Relaxed point defects in Fe3AlSi2 (P6/mmm)

Each is one defect in a periodic cell, named by the atoms that it adds and removes. Nearby atoms may have rearranged, and its site needn't be the most stable one. Unless it was free, the lattice is the bulk crystal's, which may come from another functional.

One Fe vacancy (Al16Fe47Si32, net moment 2.3 μB), relaxed in r2SCAN:
95
Lattice="4.9152 8.5134 0 -9.8304 0 0 0 0 15.4411" pbc="T T T"
Al -9.687 0 0
Al -5.059 0 0
Fe -2.458 0 0
Fe -3.705 2.104 0
Fe -1.21 2.104 0
Fe -8.585 2.151 0
Fe -6.16 2.151 0
Al -2.458 4.231 0
Fe -4.915 4.257 0
Fe 0 4.257 0
Al 2.458 4.282 0
Fe -6.125 6.409 0
Fe -3.67 6.363 0
Fe -1.245 6.363 0
Fe 1.21 6.409 0
Si -7.373 1.407 1.875
Si -2.458 1.416 1.927
Si -4.92 2.807 1.923
Si 0.005 2.807 1.923
Si -4.91 5.707 1.923
Si -0.005 5.707 1.923
Si -2.458 7.106 1.875
Si 2.458 7.097 1.927
Al -9.829 0 3.848
Fe -7.373 0 3.798
Al -4.916 0 3.848
Fe -4.915 4.257 3.849
Al -2.458 4.251 3.836
Fe 0 4.257 3.849
Al 2.458 4.263 3.836
Fe -2.458 0 3.865
Fe -8.597 2.132 3.856
Fe -6.149 2.132 3.856
Fe -3.689 2.125 3.859
Fe -1.227 2.125 3.859
Fe -3.682 6.382 3.856
Fe -1.234 6.382 3.856
Fe 1.227 6.388 3.859
Fe 3.689 6.388 3.859
Si -7.373 1.395 5.777
Si -2.458 1.427 5.791
Si -4.915 2.839 5.787
Si -0.001 2.839 5.787
Si -4.916 5.674 5.787
Si 0.001 5.674 5.787
Si -2.458 7.119 5.777
Si 2.458 7.086 5.791
Fe -7.373 0 7.721
Al -4.913 0 7.721
Fe -2.458 0 7.721
Al -0.002 0 7.721
Fe -8.601 2.125 7.721
Fe -6.144 2.125 7.721
Fe -3.686 2.129 7.721
Fe -1.229 2.129 7.721
Al -7.373 4.255 7.721
Fe -4.915 4.257 7.721
Al -2.458 4.259 7.721
Fe 0 4.257 7.721
Fe -3.686 6.388 7.721
Fe -1.229 6.388 7.721
Fe 1.229 6.384 7.721
Fe 3.686 6.384 7.721
Si -2.458 1.427 9.65
Si 2.458 7.086 9.65
Si -7.373 1.395 9.664
Si -4.915 2.839 9.654
Si -0.001 2.839 9.654
Si -4.916 5.674 9.654
Si 0.001 5.674 9.654
Si -2.458 7.119 9.664
Al -9.829 0 11.593
Fe -7.373 0 11.643
Al -4.916 0 11.593
Fe -2.458 0 11.576
Fe -8.597 2.132 11.586
Fe -6.149 2.132 11.586
Fe -3.689 2.125 11.582
Fe -1.227 2.125 11.582
Fe -4.915 4.257 11.592
Al -2.458 4.251 11.606
Fe 0 4.257 11.592
Al 2.458 4.263 11.606
Fe -3.682 6.382 11.586
Fe -1.234 6.382 11.586
Fe 1.227 6.388 11.582
Fe 3.689 6.388 11.582
Si -2.458 1.416 13.514
Si -4.92 2.807 13.518
Si 0.005 2.807 13.518
Si -4.91 5.707 13.518
Si -0.005 5.707 13.518
Si 2.458 7.097 13.514
Si -7.373 1.407 13.566
Si -2.458 7.106 13.566

One Al vacancy (Al15Fe48Si32, net moment 1.4 μB), relaxed in r2SCAN:
95
Lattice="4.9152 8.5134 0 -9.8304 0 0 0 0 15.4411" pbc="T T T"
Fe -7.409 0 0
Al -4.915 0 0
Fe -2.421 0 0
Fe -6.142 2.13 0
Fe -3.689 2.13 0
Fe -1.211 2.097 0
Fe 1.211 2.097 0
Fe -4.915 4.254 0
Al -2.458 4.257 0
Fe 0 4.259 0
Al 2.458 4.257 0
Fe -3.705 6.417 0
Fe -1.226 6.384 0
Fe 1.226 6.384 0
Fe 3.705 6.417 0
Si -7.404 1.401 1.93
Si -2.426 1.401 1.93
Si -4.915 2.838 1.922
Si 0 2.802 1.93
Si -4.915 5.712 1.93
Si 0 5.676 1.922
Si -2.489 7.113 1.93
Si 2.489 7.113 1.93
Al 0 0 3.704
Al -4.915 0 3.845
Al -2.458 4.257 3.845
Al 2.458 4.257 3.845
Fe -7.373 0 3.871
Fe -2.457 0 3.871
Fe -6.145 2.128 3.855
Fe -3.685 2.128 3.855
Fe -1.229 2.128 3.871
Fe 1.229 2.128 3.871
Fe -4.915 4.258 3.855
Fe 0 4.256 3.855
Fe -3.687 6.385 3.871
Fe -1.23 6.386 3.855
Fe 1.23 6.386 3.855
Fe 3.687 6.385 3.871
Si -7.372 1.419 5.793
Si -2.459 1.419 5.793
Si -4.915 2.838 5.787
Si 0 2.839 5.793
Si -4.915 5.674 5.793
Si 0 5.676 5.787
Si -2.457 7.094 5.793
Si 2.457 7.094 5.793
Fe -7.373 0 7.721
Al -4.915 0 7.721
Fe -2.458 0 7.721
Al 0 0 7.721
Fe -6.143 2.129 7.721
Fe -3.687 2.129 7.721
Fe -1.229 2.128 7.721
Fe 1.229 2.128 7.721
Fe -4.915 4.256 7.721
Al -2.458 4.257 7.721
Fe 0 4.257 7.721
Al 2.458 4.257 7.721
Fe -3.686 6.385 7.721
Fe -1.228 6.385 7.721
Fe 1.228 6.385 7.721
Fe 3.686 6.385 7.721
Si -7.372 1.419 9.648
Si -2.459 1.419 9.648
Si 0 2.839 9.648
Si -4.915 5.674 9.648
Si -2.457 7.094 9.648
Si 2.457 7.094 9.648
Si -4.915 2.838 9.654
Si 0 5.676 9.654
Fe -7.373 0 11.57
Al -4.915 0 11.596
Fe -2.457 0 11.57
Fe -6.145 2.128 11.586
Fe -3.685 2.128 11.586
Fe -1.229 2.128 11.57
Fe 1.229 2.128 11.57
Fe -4.915 4.258 11.586
Al -2.458 4.257 11.596
Fe 0 4.256 11.586
Al 2.458 4.257 11.596
Fe -3.687 6.385 11.57
Fe -1.23 6.386 11.586
Fe 1.23 6.386 11.586
Fe 3.687 6.385 11.57
Al 0 0 11.737
Si -7.404 1.401 13.511
Si -2.426 1.401 13.511
Si -4.915 2.838 13.519
Si 0 2.802 13.511
Si -4.915 5.712 13.511
Si 0 5.676 13.519
Si -2.489 7.113 13.511
Si 2.489 7.113 13.511

One Si vacancy (Al16Fe48Si31), relaxed in r2SCAN:
95
Lattice="4.9152 8.5134 0 -9.8304 0 0 0 0 15.4411" pbc="T T T"
Fe -4.915 4.254 0.008
Fe -3.684 6.386 0.008
Fe 3.684 6.386 0.008
Fe -8.599 2.127 0.069
Fe -1.231 2.127 0.069
Al -7.368 4.259 0.069
Al -2.462 4.259 0.069
Fe 0 4.26 0.069
Al -4.915 8.508 0.069
Si -7.305 1.38 1.931
Si -2.525 1.38 1.931
Si -4.915 2.822 1.93
Si -4.915 5.676 1.93
Si 0 5.754 1.931
Si -2.444 7.103 1.93
Si 2.444 7.103 1.93
Fe -8.599 2.127 3.793
Fe -1.231 2.127 3.793
Al -7.369 4.259 3.792
Al -2.462 4.259 3.792
Fe 0 4.26 3.793
Al -4.915 8.509 3.792
Fe -7.375 0.002 3.867
Al -4.915 0 3.871
Fe -2.455 0.002 3.867
Fe -6.147 2.129 3.867
Fe -3.683 2.129 3.867
Fe -4.915 4.254 3.852
Fe -3.684 6.386 3.852
Fe -1.228 6.382 3.867
Fe 1.228 6.382 3.867
Fe 3.684 6.386 3.852
Si 0 2.838 5.732
Si -7.372 1.418 5.783
Si -2.459 1.418 5.783
Si -4.915 2.851 5.787
Si -4.915 5.676 5.78
Si 0 5.677 5.783
Si -2.469 7.088 5.787
Si 2.469 7.088 5.787
Fe -7.374 0.001 7.72
Al -4.915 0 7.718
Fe -2.456 0.001 7.72
Fe -6.146 2.129 7.72
Fe -3.685 2.129 7.72
Fe -1.228 2.129 7.699
Fe 1.228 2.129 7.699
Al -7.37 4.258 7.7
Fe -4.915 4.259 7.72
Al -2.46 4.258 7.7
Fe 0 4.256 7.699
Fe -6.142 6.384 7.72
Fe -3.688 6.384 7.72
Fe -1.228 6.383 7.72
Fe 1.228 6.383 7.72
Al -4.915 8.51 7.7
Si -7.381 1.424 9.651
Si -2.449 1.424 9.651
Si -4.915 2.842 9.651
Si 0 2.838 9.651
Si -4.915 5.676 9.651
Si 0 5.666 9.651
Si -2.462 7.092 9.651
Si 2.462 7.092 9.651
Fe -7.374 0.001 11.581
Al -4.915 0 11.584
Fe -2.456 0.001 11.581
Fe -6.146 2.129 11.581
Fe -3.685 2.129 11.581
Fe -1.228 2.129 11.603
Fe 1.228 2.129 11.603
Al -7.37 4.258 11.601
Fe -4.915 4.259 11.582
Al -2.46 4.258 11.601
Fe 0 4.256 11.603
Fe -6.142 6.384 11.582
Fe -3.688 6.384 11.582
Fe -1.228 6.383 11.581
Fe 1.228 6.383 11.581
Al -4.915 8.51 11.601
Si -7.372 1.419 13.518
Si -2.458 1.419 13.518
Si -4.915 2.85 13.514
Si -4.915 5.676 13.521
Si 0 5.676 13.518
Si -2.468 7.088 13.514
Si 2.468 7.088 13.514
Si 0 2.838 13.569
Fe -7.375 0.003 15.434
Al -4.915 0 15.43
Fe -2.455 0.003 15.434
Fe -6.148 2.129 15.434
Fe -3.683 2.129 15.434
Fe -1.228 6.382 15.434
Fe 1.228 6.382 15.434
